Relaxed point defects in MgCuInTe3 (I-42d)

Each is one defect in a periodic cell, named by the atoms that it adds and removes. Nearby atoms may have rearranged, and its site needn't be the most stable one. Unless it was free, the lattice is the bulk crystal's, which may come from another functional.

Te in place of one In atom (Cu16In15Mg16Te49, charge +1), loosely relaxed in r2SCAN+rVV10:
96
Lattice="0 12.5431 0 12.5431 6.2716 0 3.1358 -3.1358 -18.9027" pbc="T T T"
Mg 6.274 0 -18.889
Mg 3.138 3.138 -18.894
Mg 9.416 3.142 -18.889
Mg 6.274 6.268 -18.885
Mg 12.545 6.273 -18.896
Mg 3.132 9.399 -18.89
Mg 9.41 9.406 -18.894
Mg 12.545 12.539 -18.892
Te 4.605 1.466 -17.245
Te 10.878 1.464 -17.245
Te 7.942 4.803 -17.237
Te 14.207 4.801 -17.248
Te 4.607 7.737 -17.242
Te 10.876 7.734 -17.243
Te 7.938 11.072 -17.244
Te 14.212 11.076 -17.241
Cu 3.133 -0.003 -15.702
In 6.269 3.133 -15.71
In 12.542 3.135 -15.712
Cu 3.135 6.275 -15.696
Cu 9.408 6.273 -15.69
In 6.27 9.409 -15.708
In 12.541 9.406 -15.712
Cu 9.405 12.543 -15.698
Te 8.037 1.565 -14.185
Te 4.506 4.712 -14.186
Te 10.776 4.705 -14.181
Te 8.038 7.84 -14.18
Te 14.307 7.832 -14.188
Te 4.502 10.98 -14.186
Te 10.774 10.979 -14.187
Te 14.309 14.111 -14.183
In 6.271 -0.004 -12.653
Cu 3.134 3.137 -12.696
Cu 9.398 3.142 -12.681
Cu 3.132 9.414 -12.683
Cu 9.413 9.408 -12.679
In 12.541 12.544 -12.653
In 6.273 6.273 -12.646
In 12.543 6.27 -12.646
Te 4.609 1.688 -11.136
Te 7.942 4.601 -11.112
Te 14.214 4.592 -11.108
Te 10.874 7.942 -11.117
Te 4.595 7.953 -11.116
Te 7.947 10.871 -11.122
Te 14.204 10.856 -11.132
Te 10.865 14.218 -11.126
Mg 3.12 0.041 -9.501
Mg 6.272 3.136 -9.47
Mg 3.162 6.227 -9.501
Mg 9.417 6.267 -9.466
Mg 6.299 9.389 -9.48
Mg 12.545 9.399 -9.47
Mg 9.41 12.542 -9.474
Mg 12.516 15.688 -9.479
Te 1.321 7.563 -7.871
Te 4.955 11.246 -7.874
Te 1.47 1.475 -7.797
Te 4.81 4.794 -7.793
Te 11.083 4.811 -7.785
Te 7.743 7.726 -7.794
Te 11.057 11.05 -7.81
Te 7.759 14.031 -7.81
In 3.136 3.136 -6.269
Te 3.129 9.408 -6.331
In 9.397 9.398 -6.269
In 9.415 15.687 -6.269
Cu 6.31 6.233 -6.246
Cu 12.512 6.318 -6.246
Cu 12.48 12.473 -6.211
Cu 6.329 12.613 -6.211
Te 4.718 1.395 -4.718
Te 1.555 4.878 -4.717
Te 7.861 4.892 -4.711
Te 4.782 7.508 -4.663
Te 10.957 7.653 -4.715
Te 7.851 11.172 -4.724
Te 1.486 11.304 -4.658
Te 10.963 13.917 -4.723
In 6.285 3.143 -3.163
Cu 3.118 6.243 -3.196
Cu 9.41 6.274 -3.205
In 6.293 9.419 -3.173
In 12.527 9.405 -3.163
Cu 9.407 12.546 -3.208
Cu 3.153 12.578 -3.199
In 12.52 15.667 -3.169
Te 1.666 1.466 -1.652
Te 4.605 4.81 -1.652
Te 1.674 7.745 -1.663
Te 7.946 7.737 -1.663
Te 4.592 11.077 -1.66
Te 10.871 11.084 -1.654
Te 7.945 14.009 -1.655
Te 10.868 17.35 -1.66

Cu in place of one Te atom (Cu17In16Mg16Te47, charge -1), relaxed in r2SCAN+rVV10:
96
Lattice="0 12.5431 0 12.5431 6.2716 0 3.1358 -3.1358 -18.9027" pbc="T T T"
Mg 3.158 3.124 -18.896
Mg 6.363 -0.084 -18.81
Mg 3.223 9.358 -18.82
Mg 9.373 9.399 -18.806
Mg 12.773 6.195 -18.728
Te 4.679 7.573 -17.36
Te 8.011 4.807 -17.305
Te 10.954 7.686 -17.254
Te 14.192 11.042 -17.259
Te 10.882 1.439 -17.218
Te 4.692 1.515 -17.234
Te 7.82 10.904 -17.085
Te 14.528 4.801 -16.904
Cu 3.193 6.21 -15.767
In 12.549 3.124 -15.681
In 6.385 3.198 -15.707
Cu 9.453 6.256 -15.715
In 12.471 9.463 -15.701
Cu 9.297 12.547 -15.714
Cu 3.35 0.331 -15.4
In 5.883 9.318 -15.372
Cu 3.941 10.697 -14.578
Te 4.527 4.693 -14.179
Te 10.745 4.659 -14.172
Te 8.044 7.801 -14.228
Te 10.708 11.005 -14.166
Te 14.348 14.041 -14.25
Te 7.882 1.478 -14.139
Te 14.226 7.986 -14.081
In 5.353 0.034 -13.388
Cu 9.323 3.07 -12.69
In 6.33 6.253 -12.676
In 12.524 12.54 -12.658
Cu 3.148 3.216 -12.573
In 12.47 6.303 -12.649
Cu 3.031 9.237 -12.611
Cu 9.243 9.467 -12.647
Te 7.596 11.061 -11.445
Te 14.251 4.634 -11.195
Te 4.583 1.682 -11.096
Te 7.946 4.586 -11.094
Te 4.659 7.94 -11.132
Te 10.809 8.002 -11.128
Te 14.19 10.943 -11.068
Te 10.864 14.209 -11.128
Mg 9.229 12.446 -9.691
Mg 6.364 9.506 -9.575
Mg 3.163 0.024 -9.463
Mg 6.267 3.096 -9.478
Mg 9.411 6.279 -9.461
Mg 12.524 9.416 -9.463
Mg 12.58 15.668 -9.509
Mg 3.172 6.308 -9.443
Te 10.997 11.123 -7.895
Te 1.448 1.456 -7.809
Te 4.835 4.802 -7.8
Te 11.101 4.787 -7.821
Te 1.487 7.76 -7.782
Te 7.731 7.779 -7.834
Te 4.821 11.051 -7.809
Te 7.758 13.974 -7.831
In 3.149 3.119 -6.301
Cu 6.309 6.275 -6.257
In 9.435 9.413 -6.302
Cu 6.296 12.517 -6.26
Cu 12.503 12.534 -6.295
In 9.421 15.642 -6.3
Cu 12.55 6.249 -6.241
In 3.186 9.397 -6.234
Te 1.556 4.879 -4.784
Te 4.721 1.361 -4.75
Te 7.871 4.885 -4.738
Te 4.77 7.628 -4.694
Te 10.986 7.642 -4.74
Te 1.586 11.165 -4.717
Te 7.877 11.16 -4.723
Te 10.984 13.905 -4.712
Cu 3.163 6.206 -3.263
In 6.293 3.116 -3.194
Cu 9.427 6.267 -3.212
In 12.581 9.386 -3.192
Cu 3.156 12.547 -3.212
Cu 9.424 12.528 -3.179
In 12.557 15.678 -3.169
In 6.363 9.391 -3.138
Te 4.611 4.76 -1.65
Te 1.684 7.67 -1.719
Te 4.655 11.072 -1.68
Te 1.697 1.465 -1.632
Te 8.062 7.744 -1.573
Te 10.905 11.026 -1.633
Te 7.928 13.984 -1.625
Te 10.9 17.372 -1.63
Mg 3.196 9.331 -0.101
Mg 6.321 6.231 -0.018
Mg 9.416 15.679 -0.003

Cu in place of one Te atom (Cu17In16Mg16Te47, charge -3), relaxed in r2SCAN+rVV10:
96
Lattice="0 12.5431 0 12.5431 6.2716 0 3.1358 -3.1358 -18.9027" pbc="T T T"
Mg 6.301 -0.03 -18.862
Mg 12.658 6.253 -18.87
Mg 9.425 9.381 -18.889
Mg 9.504 3.037 -18.825
Mg 3.118 3.145 -18.765
Mg 3.209 9.381 -18.808
Mg 12.574 12.542 -18.822
Te 4.845 7.705 -17.412
Te 7.995 4.762 -17.295
Te 10.924 7.689 -17.282
Te 7.946 11.017 -17.306
Te 4.642 1.451 -17.173
Te 14.391 4.929 -17.174
Te 10.981 1.456 -17.089
Te 14.213 11.117 -17.106
Cu 3.371 6.361 -15.782
In 6.335 3.169 -15.676
Cu 9.496 6.182 -15.726
Cu 9.338 12.486 -15.685
In 12.732 3.172 -15.591
In 12.39 9.461 -15.62
Cu 3.298 0.071 -15.39
In 6.197 9.523 -15.431
Te 2.531 8.456 -14.418
Cu 4.095 10.474 -14.402
Te 7.866 1.434 -14.151
Te 10.756 4.597 -14.152
Te 4.457 4.673 -14.174
Te 8.077 7.674 -14.214
Te 14.221 7.879 -14.116
Te 10.522 10.822 -14.118
In 5.432 -0.123 -13.383
In 12.642 12.793 -13.296
In 6.274 6.229 -12.689
Cu 9.311 3.013 -12.645
Cu 3.034 3.187 -12.56
In 12.43 6.293 -12.629
Cu 9.15 9.314 -12.554
Cu 3.018 9.419 -12.19
Te 7.574 11.012 -11.405
Te 4.562 1.65 -11.152
Te 14.068 11.034 -11.21
Te 10.865 14.107 -11.18
Te 7.906 4.559 -11.091
Te 4.685 7.907 -11.024
Te 10.806 7.973 -11.05
Te 14.07 4.703 -10.938
Mg 9.252 12.462 -9.732
Mg 6.231 3.045 -9.505
Mg 3.095 6.19 -9.522
Mg 9.378 6.234 -9.456
Mg 6.357 9.494 -9.514
Mg 12.591 9.483 -9.536
Mg 12.393 15.563 -9.485
Mg 3.155 0.085 -9.427
Te 10.999 11.113 -7.906
Te 1.423 1.501 -7.778
Te 4.818 4.78 -7.818
Te 11.06 4.781 -7.773
Te 1.469 7.721 -7.829
Te 7.727 7.757 -7.801
Te 4.796 11.064 -7.789
Te 7.741 13.944 -7.838
In 3.144 3.133 -6.284
Cu 6.274 6.253 -6.259
In 3.126 9.379 -6.288
In 9.45 9.409 -6.317
Cu 12.503 12.526 -6.318
In 9.374 15.634 -6.302
Cu 12.535 6.257 -6.23
Cu 6.287 12.517 -6.245
Te 1.546 4.896 -4.769
Te 4.721 1.368 -4.733
Te 7.84 4.876 -4.729
Te 4.712 7.622 -4.728
Te 10.977 7.648 -4.719
Te 1.564 11.146 -4.721
Te 7.88 11.149 -4.736
Te 10.986 13.913 -4.745
In 6.278 3.121 -3.154
Cu 3.13 6.237 -3.237
Cu 9.42 6.244 -3.213
In 6.338 9.363 -3.195
In 12.565 9.408 -3.17
Cu 3.144 12.535 -3.235
Cu 9.43 12.545 -3.221
In 12.541 15.663 -3.147
Te 1.688 1.459 -1.663
Te 1.648 7.657 -1.658
Te 4.666 11.059 -1.731
Te 4.616 4.813 -1.64
Te 7.996 7.706 -1.616
Te 10.909 11.107 -1.646
Te 7.987 14.011 -1.64
Te 10.889 17.36 -1.616
Mg 3.236 9.328 -0.115

Cu in place of one Mg atom (Cu17In16Mg15Te48, charge -1), relaxed in r2SCAN+rVV10:
96
Lattice="0 12.5431 0 12.5431 6.2716 0 3.1358 -3.1358 -18.9027" pbc="T T T"
Mg 6.272 0.002 -18.897
Mg 9.369 3.194 -18.88
Mg 3.174 9.353 -18.88
Te 7.839 4.909 -17.357
Te 4.697 7.63 -17.357
Te 10.857 1.479 -17.257
Te 14.224 4.79 -17.258
Te 10.867 7.725 -17.25
Te 14.208 11.081 -17.253
Te 4.605 1.477 -17.24
Te 7.934 11.064 -17.244
In 6.31 3.196 -15.785
Cu 3.185 6.295 -15.753
In 6.226 9.346 -15.787
Cu 3.136 -0.002 -15.7
In 12.542 3.135 -15.729
Cu 9.346 6.241 -15.745
In 12.538 9.405 -15.742
Cu 9.398 12.546 -15.702
Te 8.027 1.587 -14.202
Te 4.507 4.704 -14.2
Te 10.756 4.706 -14.213
Te 8.028 7.842 -14.197
Te 14.301 7.84 -14.188
Te 4.512 10.959 -14.203
Te 10.78 10.98 -14.189
Te 14.329 14.11 -14.214
In 6.27 0.002 -12.676
Cu 3.137 3.142 -12.682
Cu 9.404 3.142 -12.682
In 6.268 6.273 -12.665
In 12.527 6.266 -12.665
Cu 3.131 9.41 -12.683
Cu 9.396 9.412 -12.684
In 12.557 12.551 -12.666
Te 4.605 1.668 -11.121
Te 7.935 4.605 -11.113
Te 14.204 4.604 -11.12
Te 4.602 7.941 -11.116
Te 10.871 7.944 -11.121
Te 7.935 10.882 -11.117
Te 14.211 10.876 -11.115
Te 10.881 14.217 -11.125
Mg 3.135 0.002 -9.454
Mg 6.271 3.132 -9.452
Mg 9.408 6.272 -9.452
Mg 6.272 9.408 -9.455
Mg 12.544 9.404 -9.453
Mg 9.414 12.546 -9.455
Mg 12.545 15.677 -9.451
Mg 3.14 6.269 -9.448
Te 1.473 1.476 -7.783
Te 4.799 4.79 -7.782
Te 11.078 4.801 -7.788
Te 1.471 7.74 -7.789
Te 7.739 7.742 -7.788
Te 4.8 11.069 -7.791
Te 11.074 11.068 -7.787
Te 7.745 14.015 -7.787
In 3.134 3.135 -6.217
Cu 6.263 6.272 -6.233
Cu 12.553 6.265 -6.23
In 3.135 9.405 -6.233
In 9.397 9.411 -6.235
Cu 6.27 12.542 -6.234
Cu 12.546 12.537 -6.23
In 9.418 15.675 -6.234
Te 4.705 1.35 -4.696
Te 1.567 4.917 -4.691
Te 7.832 4.898 -4.717
Te 4.709 7.645 -4.707
Te 10.982 7.644 -4.72
Te 1.562 11.162 -4.706
Te 7.82 11.168 -4.702
Te 10.997 13.918 -4.704
In 6.265 3.137 -3.162
Cu 3.102 6.329 -3.163
Cu 9.406 6.274 -3.212
In 12.545 9.408 -3.16
Cu 3.168 12.488 -3.167
Cu 9.408 12.546 -3.214
In 6.21 9.45 -3.116
In 12.6 15.638 -3.112
Te 1.676 1.458 -1.654
Te 4.597 4.817 -1.654
Te 7.937 7.746 -1.664
Te 10.876 17.345 -1.662
Te 10.885 11.095 -1.644
Te 7.927 13.992 -1.647
Te 1.776 7.836 -1.544
Te 4.495 10.979 -1.549
Mg 0.051 6.313 -0.023
Cu 3.134 9.41 -0.004
Mg 9.412 9.404 -0.005
Mg 6.219 12.498 -0.024
Mg 9.4 15.684 -0.006

Cu in place of one In atom (Cu17In15Mg16Te48, charge -2), relaxed in r2SCAN+rVV10:
96
Lattice="0 12.5431 0 12.5431 6.2716 0 3.1358 -3.1358 -18.9027" pbc="T T T"
Te 4.606 1.466 -17.255
Te 10.877 1.462 -17.251
Te 7.937 4.802 -17.256
Te 14.209 4.803 -17.25
Te 4.606 7.736 -17.254
Te 10.878 7.738 -17.251
Te 7.937 11.071 -17.256
Te 14.209 11.074 -17.248
Cu 3.138 0 -15.694
In 6.273 3.135 -15.718
In 12.543 3.132 -15.715
Cu 3.136 6.275 -15.693
Cu 9.404 6.27 -15.699
In 6.268 9.407 -15.717
In 12.541 9.407 -15.713
Cu 9.402 12.54 -15.696
Te 8.032 1.562 -14.171
Te 4.515 4.709 -14.175
Te 10.785 4.712 -14.176
Te 8.03 7.834 -14.175
Te 14.303 7.836 -14.173
Te 4.51 10.978 -14.172
Te 10.781 10.982 -14.172
Te 14.306 14.111 -14.169
Cu 3.136 3.142 -12.663
Cu 9.412 3.138 -12.663
Cu 9.398 9.415 -12.663
In 6.271 -0.002 -12.603
In 6.258 6.287 -12.6
In 12.557 6.257 -12.601
Cu 3.134 9.414 -12.645
In 12.542 12.546 -12.605
Te 4.583 1.66 -11.096
Te 7.939 4.599 -11.102
Te 14.212 4.597 -11.074
Te 4.598 7.948 -11.081
Te 10.873 7.946 -11.108
Te 7.929 10.859 -11.086
Te 14.227 10.885 -11.095
Te 10.885 14.232 -11.091
Mg 3.205 -0.066 -9.361
Mg 6.267 3.121 -9.432
Mg 3.071 6.336 -9.361
Mg 9.414 6.268 -9.422
Mg 12.551 9.414 -9.433
Mg 6.204 9.473 -9.358
Mg 9.412 12.542 -9.435
Mg 12.611 15.605 -9.356
Te 1.47 1.464 -7.799
Te 4.806 4.804 -7.798
Te 11.091 4.799 -7.791
Te 7.731 7.741 -7.798
Te 11.088 11.083 -7.78
Te 7.736 13.999 -7.781
Te 1.588 7.855 -7.672
Te 4.687 10.958 -7.674
In 3.134 3.137 -6.259
Cu 3.137 9.409 -6.269
In 9.398 9.409 -6.254
Cu 6.224 12.485 -6.291
Cu 12.585 12.608 -6.292
In 9.418 15.676 -6.253
Cu 12.608 6.221 -6.203
Cu 6.214 6.325 -6.21
Te 4.562 7.751 -4.878
Te 1.712 11.059 -4.872
Te 4.703 1.352 -4.738
Te 1.565 4.923 -4.738
Te 7.824 4.919 -4.75
Te 10.992 7.624 -4.749
Te 7.816 11.165 -4.725
Te 10.994 13.922 -4.72
Cu 3.174 6.325 -3.278
In 6.183 9.325 -3.299
Cu 3.102 12.493 -3.28
In 12.629 15.762 -3.297
In 6.256 3.144 -3.225
Cu 9.405 6.274 -3.229
In 12.557 9.4 -3.222
Cu 9.402 12.545 -3.239
Te 1.683 1.454 -1.68
Te 4.59 4.816 -1.679
Te 1.664 7.749 -1.686
Te 7.929 7.754 -1.68
Te 4.608 11.066 -1.686
Te 10.876 11.071 -1.672
Te 7.935 14.02 -1.671
Te 10.882 17.336 -1.68
Mg 3.137 3.134 -0.034
Mg 0.01 6.284 -0.034
Mg 6.278 6.27 -0.034
Mg 12.539 6.269 -0.034
Mg 3.137 9.407 -0.044
Mg 9.403 9.401 -0.03
Mg 6.263 12.528 -0.037
Mg 9.417 15.683 -0.029

Cu in place of one In atom (Cu17In15Mg16Te48, charge -1, atomic moments summing to 0.8 μB), relaxed in r2SCAN+rVV10:
96
Lattice="0 12.5431 0 12.5431 6.2716 0 3.1358 -3.1358 -18.9027" pbc="T T T"
Te 4.605 1.462 -17.251
Te 10.88 1.461 -17.256
Te 7.939 4.801 -17.254
Te 14.207 4.804 -17.256
Te 4.604 7.736 -17.251
Te 7.939 11.075 -17.253
Te 10.877 7.738 -17.249
Te 14.21 11.072 -17.245
Cu 3.133 -0.001 -15.693
In 6.273 3.135 -15.714
In 12.544 3.132 -15.714
Cu 3.135 6.274 -15.691
Cu 9.405 6.27 -15.696
In 6.266 9.409 -15.713
In 12.541 9.405 -15.707
Cu 9.407 12.543 -15.697
Te 8.038 1.564 -14.172
Te 4.51 4.709 -14.174
Te 10.784 4.71 -14.177
Te 8.031 7.835 -14.176
Te 14.304 7.836 -14.171
Te 4.505 10.98 -14.172
Te 10.776 10.982 -14.172
Te 14.308 14.111 -14.17
Cu 3.135 3.141 -12.662
Cu 9.416 3.139 -12.663
Cu 9.398 9.413 -12.663
In 6.27 0.001 -12.615
In 6.258 6.285 -12.608
In 12.555 6.258 -12.607
Cu 3.135 9.413 -12.647
In 12.542 12.544 -12.615
Te 4.586 1.662 -11.098
Te 7.94 4.598 -11.103
Te 14.213 4.597 -11.078
Te 4.597 7.948 -11.085
Te 10.872 7.946 -11.106
Te 7.931 10.863 -11.091
Te 14.225 10.883 -11.095
Te 10.886 14.229 -11.092
Mg 3.211 -0.067 -9.384
Mg 6.261 3.131 -9.444
Mg 3.061 6.341 -9.383
Mg 9.411 6.269 -9.434
Mg 12.554 9.408 -9.444
Mg 6.205 9.475 -9.384
Mg 9.412 12.542 -9.442
Mg 12.611 15.607 -9.378
Te 1.481 1.457 -7.8
Te 4.79 4.814 -7.799
Te 11.092 4.794 -7.788
Te 7.725 7.748 -7.793
Te 11.097 11.084 -7.781
Te 7.723 14 -7.785
Te 1.578 7.851 -7.66
Te 4.699 10.966 -7.667
In 3.134 3.136 -6.263
In 9.395 3.142 -6.27
Cu 3.139 9.412 -6.296
In 9.42 9.398 -6.268
Cu 6.235 12.481 -6.278
Cu 12.581 12.607 -6.277
Cu 12.623 6.207 -6.213
Cu 6.194 6.337 -6.218
Te 4.546 7.768 -4.847
Te 1.727 11.046 -4.844
Te 4.708 1.356 -4.736
Te 1.562 4.916 -4.733
Te 7.803 4.938 -4.745
Te 11.016 7.606 -4.741
Te 7.837 11.154 -4.728
Te 10.975 13.929 -4.729
Cu 3.167 6.326 -3.265
In 6.197 9.35 -3.277
Cu 3.108 12.492 -3.265
In 12.616 15.735 -3.278
In 6.255 3.144 -3.217
Cu 9.406 6.274 -3.232
In 12.56 9.4 -3.212
Cu 9.403 12.545 -3.234
Te 1.688 1.447 -1.684
Te 4.586 4.821 -1.686
Te 1.662 7.745 -1.676
Te 7.93 7.751 -1.694
Te 4.611 11.069 -1.678
Te 10.875 11.068 -1.678
Te 7.938 14.023 -1.677
Te 10.885 17.337 -1.696
Mg 3.137 3.134 -0.025
Mg 0.004 6.274 -0.022
Mg 6.278 6.272 -0.027
Mg 12.54 6.266 -0.026
Mg 3.137 9.407 -0.027
Mg 9.399 9.403 -0.025
Mg 6.27 12.537 -0.024
Mg 9.424 15.681 -0.024

Mg in place of one Te atom (Cu16In16Mg17Te47, charge +2), relaxed in r2SCAN+rVV10:
96
Lattice="0 12.5431 0 12.5431 6.2716 0 3.1358 -3.1358 -18.9027" pbc="T T T"
Mg 6.292 6.332 -18.875
Mg 12.611 6.269 -18.885
Mg 9.393 9.392 -18.864
Te 10.859 1.437 -17.282
Te 7.943 4.802 -17.259
Te 14.268 11.073 -17.273
Te 4.67 1.449 -17.244
Te 10.916 7.718 -17.229
Te 7.912 11.049 -17.156
Te 14.278 4.711 -17.141
Te 4.678 7.828 -17.139
Cu 2.812 0.361 -15.939
Cu 3.214 6.253 -15.758
In 12.556 9.452 -15.764
In 12.411 3.114 -15.707
In 6.312 3.15 -15.692
Cu 9.378 6.297 -15.723
Cu 9.413 12.549 -15.69
In 6.151 9.626 -15.445
Te 14.277 14.055 -14.288
Mg 3.571 -1.538 -14.153
Te 8.011 1.514 -14.166
Te 4.521 4.707 -14.18
Te 10.671 4.698 -14.175
Te 8.021 7.883 -14.192
Te 10.805 10.977 -14.178
Te 14.287 7.888 -14.076
In 6.125 12.324 -12.905
In 6.311 6.258 -12.663
Cu 9.41 9.409 -12.669
Cu 9.359 3.099 -12.633
Cu 3.211 3.168 -12.603
In 12.407 6.297 -12.648
In 12.554 12.496 -12.587
Cu 2.789 9.038 -12.418
Te 4.664 1.59 -11.207
Te 14.278 4.699 -11.212
Te 7.903 10.903 -11.203
Te 7.939 4.605 -11.093
Te 4.659 7.96 -11.117
Te 10.863 7.98 -11.077
Te 14.268 10.879 -11.077
Te 10.922 14.236 -11.126
Mg 6.291 3.075 -9.476
Mg 9.391 12.56 -9.5
Mg 12.621 15.676 -9.473
Mg 3.222 0.051 -9.417
Mg 3.191 6.288 -9.406
Mg 9.417 6.268 -9.42
Mg 12.575 9.418 -9.419
Mg 6.331 9.458 -9.439
Te 1.493 1.465 -7.791
Te 4.854 4.77 -7.809
Te 11.134 4.793 -7.827
Te 1.491 7.746 -7.786
Te 7.745 7.746 -7.791
Te 4.826 11.068 -7.776
Te 11.058 11.088 -7.824
Te 7.763 14.003 -7.791
In 9.416 9.417 -6.259
Cu 12.521 12.548 -6.263
In 9.447 15.678 -6.275
In 3.157 3.15 -6.248
Cu 6.293 6.256 -6.239
Cu 12.568 6.259 -6.246
In 3.162 9.402 -6.227
Cu 6.295 12.544 -6.23
Te 10.997 7.639 -4.751
Te 4.723 1.372 -4.729
Te 1.562 4.922 -4.743
Te 7.879 4.903 -4.731
Te 4.738 7.627 -4.714
Te 1.585 11.174 -4.718
Te 7.858 11.179 -4.712
Te 10.983 13.908 -4.711
In 6.298 3.136 -3.2
Cu 3.131 6.282 -3.221
Cu 9.436 6.282 -3.222
In 6.302 9.406 -3.173
In 12.558 9.407 -3.216
Cu 9.41 12.549 -3.19
Cu 3.156 12.551 -3.222
In 12.559 15.679 -3.19
Te 1.685 1.476 -1.671
Te 4.6 4.798 -1.68
Te 4.619 11.085 -1.66
Te 10.902 11.067 -1.656
Te 10.895 17.36 -1.653
Te 7.997 7.742 -1.636
Te 1.71 7.778 -1.639
Te 7.931 14.002 -1.629
Mg 3.202 3.083 -0.019
Mg 0.053 6.259 -0.041
Mg 6.273 6.271 -0.046
Mg 0.087 12.49 -0.025
Mg 9.442 15.67 -0.026

Mg in place of one Te atom (Cu16In16Mg17Te47, charge -2), relaxed in r2SCAN+rVV10:
96
Lattice="0 12.5431 0 12.5431 6.2716 0 3.1358 -3.1358 -18.9027" pbc="T T T"
Mg 6.344 -0.077 -18.88
Mg 3.18 3.099 -18.853
Mg 9.437 3.088 -18.898
Mg 9.405 9.413 -18.856
Te 10.915 1.421 -17.253
Te 14.216 4.72 -17.331
Te 7.97 4.775 -17.281
Te 4.697 7.688 -17.291
Te 10.929 7.711 -17.269
Te 4.671 1.414 -17.214
Te 7.912 10.997 -17.218
Te 14.231 11.047 -17.227
Cu 2.808 0.231 -15.938
In 6.349 3.127 -15.659
In 12.544 3.107 -15.696
Cu 3.208 6.276 -15.744
Cu 9.429 6.266 -15.731
In 12.475 9.458 -15.668
Cu 9.327 12.574 -15.744
In 5.982 9.636 -15.361
Mg 3.666 -1.621 -14.235
Te 4.514 4.692 -14.185
Te 10.787 4.705 -14.195
Te 8.042 7.816 -14.25
Te 14.299 7.891 -14.155
Te 10.611 10.954 -14.193
Te 14.34 14.08 -14.185
Te 8.05 1.567 -14.138
In 5.931 -0.234 -13.058
Cu 9.416 3.153 -12.667
In 6.337 6.266 -12.708
In 12.524 6.284 -12.653
In 12.486 12.473 -12.727
Cu 3.202 3.126 -12.61
Cu 9.305 9.356 -12.639
Cu 2.811 9.242 -12.402
Te 4.652 7.976 -11.162
Te 7.865 10.942 -11.196
Te 4.682 1.697 -11.08
Te 7.951 4.606 -11.087
Te 10.883 7.973 -11.111
Te 14.214 10.88 -11.125
Te 10.896 14.207 -11.132
Te 14.162 4.685 -10.993
Mg 9.369 12.51 -9.55
Mg 3.171 6.286 -9.52
Mg 9.427 6.281 -9.468
Mg 12.579 9.41 -9.455
Mg 6.341 9.456 -9.508
Mg 3.223 0.102 -9.445
Mg 6.273 3.14 -9.44
Mg 12.509 15.649 -9.438
Te 1.473 1.463 -7.767
Te 4.817 4.838 -7.789
Te 11.078 4.799 -7.779
Te 1.485 7.718 -7.827
Te 7.738 7.739 -7.804
Te 4.821 11.058 -7.803
Te 11.066 11.082 -7.832
Te 7.762 13.992 -7.808
In 3.161 3.142 -6.281
In 3.143 9.392 -6.292
In 9.423 9.404 -6.294
Cu 6.301 12.518 -6.259
Cu 12.548 12.526 -6.277
In 9.408 15.657 -6.269
Cu 6.293 6.273 -6.229
Cu 12.555 6.252 -6.224
Te 4.733 1.363 -4.749
Te 1.571 4.889 -4.746
Te 7.842 4.877 -4.723
Te 4.711 7.642 -4.731
Te 10.979 7.64 -4.735
Te 1.582 11.143 -4.727
Te 7.865 11.155 -4.729
Te 11.002 13.899 -4.74
In 6.289 3.11 -3.168
Cu 3.153 6.245 -3.24
Cu 9.416 6.259 -3.234
In 6.283 9.399 -3.186
In 12.563 9.391 -3.193
Cu 3.166 12.529 -3.241
Cu 9.438 12.529 -3.226
In 12.563 15.648 -3.171
Te 1.696 1.453 -1.682
Te 4.605 4.782 -1.666
Te 1.692 7.684 -1.671
Te 7.952 7.715 -1.673
Te 4.627 11.075 -1.671
Te 10.913 11.073 -1.66
Te 7.969 13.979 -1.66
Te 10.882 17.34 -1.679
Mg 3.156 9.377 -0.025
Mg 9.43 9.39 -0.039
Mg 0.103 12.429 -0.014
Mg 9.457 15.645 -0.004
